Relaxed crystal structures

HfZr3Se6 (C2/m), relaxed in r2SCAN:
{"group": "C2/m", "cell": {"a": 6.523, "b": 11.308, "c": 6.618, "beta": 108.9}, "sites": [["Hf", "2a", 0, 0, 0], ["Zr", "2d", 0, 0.5, 0.5], ["Zr", "4g", 0, 0.328, 0], ["Se", "4i", 0.242, 0, 0.7487], ["Se", "8j", 0.246, 0.1681, 0.2625]]}

Hf2Zr3In3 (Immm), relaxed in r2SCAN:
{"group": "Immm", "cell": {"a": 4.269, "b": 4.41, "c": 18.752}, "sites": [["Hf", "4i", 0, 0, 0.2481], ["Zr", "2a", 0, 0, 0], ["Zr", "4j", 0.5, 0, 0.3761], ["In", "2c", 0.5, 0.5, 0], ["In", "4j", 0.5, 0, 0.1282]]}

Hf2Zr3In3 (P63/mcm), relaxed in r2SCAN:
{"group": "P6_3/mcm", "cell": {"a": 8.462, "c": 5.869}, "sites": [["Hf", "4d", "1/3", "2/3", 0], ["Zr", "6g", 0.2373, 0, 0.25], ["In", "6g", 0.604, 0, 0.25]]}

Hf2Zr3In3 (P63/mcm), no spin, relaxed in r2SCAN:
{"group": "P6_3/mcm", "cell": {"a": 8.471, "c": 5.843}, "sites": [["Hf", "4d", "1/3", "2/3", 0], ["Zr", "6g", 0.2371, 0, 0.25], ["In", "6g", 0.6043, 0, 0.25]]}

HfZr2Rh3 (Immm), relaxed in r2SCAN:
{"group": "Immm", "cell": {"a": 3.262, "b": 4.367, "c": 15.062}, "sites": [["Hf", "2a", 0, 0, 0], ["Zr", "4j", 0.5, 0, 0.3251], ["Rh", "2c", 0.5, 0.5, 0], ["Rh", "4j", 0.5, 0, 0.1433]]}

HfZr2Rh3 (P-3m1), relaxed in r2SCAN:
{"group": "P-3m1", "cell": {"a": 4.625, "c": 5.676}, "sites": [["Hf", "1a", 0, 0, 0], ["Zr", "2d", "1/3", "2/3", 0.3332], ["Rh", "1b", 0, 0, 0.5], ["Rh", "2d", "1/3", "2/3", 0.8438]]}

HfZr2Rh3 (P-3m1), relaxed in PBEsol:
{"group": "P-3m1", "cell": {"a": 4.589, "c": 5.63}, "sites": [["Hf", "1a", 0, 0, 0], ["Zr", "2d", "1/3", "2/3", 0.334], ["Rh", "1b", 0, 0, 0.5], ["Rh", "2d", "1/3", "2/3", 0.8426]]}

HfZrCo4B4 (P4/mmm), relaxed in r2SCAN:
{"group": "P4/mmm", "cell": {"a": 3.449, "c": 8.497}, "sites": [["Hf", "1a", 0, 0, 0], ["Zr", "1d", 0.5, 0.5, 0.5], ["Co", "4i", 0, 0.5, 0.2484], ["B", "2g", 0, 0, 0.3798], ["B", "2h", 0.5, 0.5, 0.1163]]}

ScZrSb (I4/mmm), no spin, relaxed in r2SCAN:
{"group": "I4/mmm", "cell": {"a": 4.101, "c": 16.001}, "sites": [["Sc", "4c", 0, 0.5, 0], ["Zr", "4e", 0, 0, 0.3205], ["Sb", "4e", 0, 0, 0.136]]}

Hf2Zr6Pd3Ag (P4/mmm), relaxed in r2SCAN:
{"group": "P4/mmm", "cell": {"a": 3.3, "c": 22.213}, "sites": [["Hf", "2g", 0, 0, 0.3225], ["Zr", "2g", 0, 0, 0.1693], ["Zr", "2h", 0.5, 0.5, 0.0772], ["Zr", "2h", 0.5, 0.5, 0.4132], ["Pd", "1a", 0, 0, 0], ["Pd", "2h", 0.5, 0.5, 0.249], ["Ag", "1b", 0, 0, 0.5]]}

HfZrNi4B4 (P4/mmm), no spin, relaxed in r2SCAN:
{"group": "P4/mmm", "cell": {"a": 3.419, "c": 8.717}, "sites": [["Hf", "1a", 0, 0, 0], ["Zr", "1d", 0.5, 0.5, 0.5], ["Ni", "4i", 0, 0.5, 0.2486], ["B", "2g", 0, 0, 0.3977], ["B", "2h", 0.5, 0.5, 0.1012]]}
